Relaxed structures: P63/mmc Mg(0001) on Imm2 SrSi6N8(010)

9 cells of Mg(0001) on 2 of SrSi6N8(010), with [2-1-10] along [101]; the film is strained by +2.0% and −3.7% in the plane and +0.4% along its normal. The learned potential PET-MAD placed the film on the substrate, for up to three pairs of terminations. DFT then relaxed up to 6 Å on each side of the interface, with the rest of the substrate held and the rest of the film rigid, and the same atoms of each slab alone.

The interface (Mg45N64Si48Sr8), relaxed in r2SCAN+rVV10:
165
Lattice="4.8067 7.8632 0 -4.8067 7.8632 0 0 0 43.2" pbc="T T F"
N -1.866 6.347 6.809
N 2.941 6.347 6.809
N -1.865 9.38 6.811
N 2.942 9.38 6.811
N -4.241 7.866 6.895
N 0.566 7.866 6.895
Si -0.315 1.415 7.312
Si -0.315 6.452 7.309
Si -2.538 7.864 7.279
Si 2.269 7.864 7.279
Si -0.315 9.278 7.312
Si -0.315 14.315 7.309
Sr -2.384 3.936 8.447
Sr -2.384 11.799 8.447
N 0.28 2.337 8.543
N 0.281 5.532 8.541
N 0.28 10.2 8.543
N 0.281 13.395 8.541
Si -2.498 7.863 9.688
Si 2.309 7.863 9.688
Si -0.058 1.608 10.054
Si -0.058 6.256 10.053
Si -0.058 9.471 10.054
Si -0.058 14.119 10.053
N -4.168 7.864 10.225
N 0.639 7.864 10.225
N -1.759 6.43 10.366
N 3.048 6.43 10.366
N -1.76 9.294 10.366
N 3.047 9.294 10.366
N 0.65 2.502 11.347
N 0.65 5.361 11.347
N 0.65 10.366 11.347
N 0.65 13.225 11.347
N -1.75 3.931 11.469
N -1.75 11.794 11.469
Si -2.451 5.527 11.688
Si 2.356 5.527 11.688
Si -2.451 10.198 11.687
Si 2.355 10.198 11.687
Si -0.091 3.932 11.993
Si -0.092 11.795 11.993
Sr 0 0 13.171
N -2.136 6.226 13.171
N 2.671 6.226 13.171
Sr 0 7.863 13.171
N -2.136 9.501 13.171
N 2.671 9.501 13.171
Si -0.091 3.932 14.349
Si -0.092 11.795 14.349
Si -2.457 5.532 14.658
Si 2.349 5.532 14.658
Si -2.457 10.195 14.658
Si 2.349 10.195 14.658
N -1.753 3.932 14.873
N -1.753 11.795 14.873
N 0.646 2.5 15
N 0.646 5.363 15
N 0.646 10.363 15
N 0.646 13.226 15
N -1.757 6.432 15.976
N 3.05 6.432 15.976
N -1.757 9.294 15.976
N 3.05 9.294 15.976
N -4.156 7.863 16.104
N 0.65 7.863 16.104
Si -0.054 1.6 16.318
Si -0.054 6.263 16.318
Si -0.054 9.463 16.318
Si -0.054 14.126 16.318
Si -2.495 7.863 16.628
Si 2.312 7.863 16.628
N 0.268 2.294 17.805
Sr -2.403 3.932 17.805
Sr 2.403 3.932 17.805
N 0.268 5.569 17.805
N 0.268 10.157 17.805
N 0.268 13.432 17.805
Si -2.495 7.863 18.983
Si 2.312 7.863 18.983
Si -0.059 1.6 19.289
Si -0.053 6.263 19.294
Si -0.052 9.466 19.297
Si -0.054 14.124 19.286
N -4.159 7.864 19.504
N 0.649 7.864 19.503
N 3.045 6.415 19.598
N -1.757 9.293 19.646
N -1.752 6.441 19.657
N 3.051 9.284 19.66
N 0.642 2.506 20.597
N 0.65 5.37 20.622
N 0.646 10.362 20.617
N 0.643 13.219 20.594
N -1.754 3.937 20.734
N -1.755 11.792 20.75
Si 2.364 5.538 20.94
Si -2.47 5.529 20.97
Si -2.467 10.198 20.959
Si 2.348 10.2 20.978
Si -0.095 3.93 21.259
Si -0.088 11.797 21.266
Sr -0.02 0.055 22.366
N 2.756 6.285 22.384
Sr -0.079 7.774 22.403
N -2.191 6.222 22.466
N -2.214 9.483 22.457
N 2.685 9.538 22.474
Si -0.018 4.009 23.601
Si -0.047 11.806 23.618
Si 2.381 5.637 23.891
Si -2.454 5.614 24.025
Si -2.462 10.2 23.961
Si 2.367 10.155 24.014
N -1.726 11.839 24.092
N -1.678 3.967 24.21
N 0.685 5.476 24.18
N 0.664 10.419 24.391
N 0.674 13.161 24.428
N 0.702 2.667 24.48
Mg -0.489 9.297 25.771
Mg -0.462 14.225 25.814
Mg 0.85 6.421 26.001
Mg -3.788 9.125 26.034
Mg -0.659 3.616 26.11
Mg 1.168 11.746 26.076
Mg 2.699 8.742 26.194
Mg -2.258 11.745 26.187
Mg -2.067 6.725 26.351
Mg 2.64 5.766 28.582
Mg 0.915 8.291 28.552
Mg 4.303 8.294 28.621
Mg 2.606 10.857 28.635
Mg -0.573 10.964 28.581
Mg 1.015 3.074 28.674
Mg -0.594 5.629 28.668
Mg -2.168 8.39 28.725
Mg 1.044 13.553 28.655
Mg -0.581 3.84 31.194
Mg -2.183 6.461 31.194
Mg 1.021 6.461 31.194
Mg -3.785 9.082 31.194
Mg -0.581 9.082 31.194
Mg 2.624 9.082 31.194
Mg -2.183 11.703 31.194
Mg 1.022 11.703 31.194
Mg -0.581 14.324 31.194
Mg 1.021 3.059 33.797
Mg -0.582 5.68 33.797
Mg 2.623 5.68 33.797
Mg -2.184 8.301 33.797
Mg 1.021 8.301 33.797
Mg 4.225 8.301 33.797
Mg -0.581 10.922 33.797
Mg 2.623 10.922 33.797
Mg 1.021 13.543 33.797
Mg -0.581 3.835 36.421
Mg -2.184 6.456 36.421
Mg 1.021 6.456 36.421
Mg -3.786 9.077 36.421
Mg -0.581 9.077 36.421
Mg 2.623 9.077 36.421
Mg -2.184 11.698 36.421
Mg 1.021 11.698 36.421
Mg -0.581 14.319 36.421

The strained slab of P63/mmc Mg(0001) alone (Mg45), relaxed in r2SCAN+rVV10:
45
Lattice="4.8067 7.8632 0 -4.8067 7.8632 0 0 0 24" pbc="T T F"
Mg -0.601 3.818 6.778
Mg -2.205 6.44 6.783
Mg 1.001 6.439 6.782
Mg -3.807 9.059 6.783
Mg -0.601 9.062 6.781
Mg 2.603 9.06 6.784
Mg -2.204 11.681 6.776
Mg 1.004 11.68 6.777
Mg -0.608 14.303 6.78
Mg 1.002 3.075 9.401
Mg -0.602 5.698 9.403
Mg 2.6 5.698 9.402
Mg -2.203 8.317 9.4
Mg 1.001 8.319 9.404
Mg 4.205 8.319 9.404
Mg -0.601 10.94 9.399
Mg 2.602 10.942 9.4
Mg 0.998 13.563 9.404
Mg -0.601 3.828 11.998
Mg -2.203 6.449 11.998
Mg 1.002 6.449 11.998
Mg -3.805 9.07 11.998
Mg -0.601 9.07 11.998
Mg 2.604 9.07 11.998
Mg -2.203 11.691 11.998
Mg 1.001 11.691 11.998
Mg -0.601 14.313 11.998
Mg 1.001 3.048 14.601
Mg -0.602 5.669 14.601
Mg 2.603 5.669 14.601
Mg -2.204 8.29 14.601
Mg 1.001 8.29 14.601
Mg 4.205 8.29 14.601
Mg -0.602 10.911 14.601
Mg 2.603 10.911 14.601
Mg 1.001 13.532 14.601
Mg -0.601 3.824 17.224
Mg -2.204 6.445 17.224
Mg 1.001 6.445 17.224
Mg -3.806 9.066 17.224
Mg -0.601 9.066 17.224
Mg 2.603 9.066 17.224
Mg -2.204 11.687 17.224
Mg 1.001 11.687 17.224
Mg -0.601 14.308 17.224
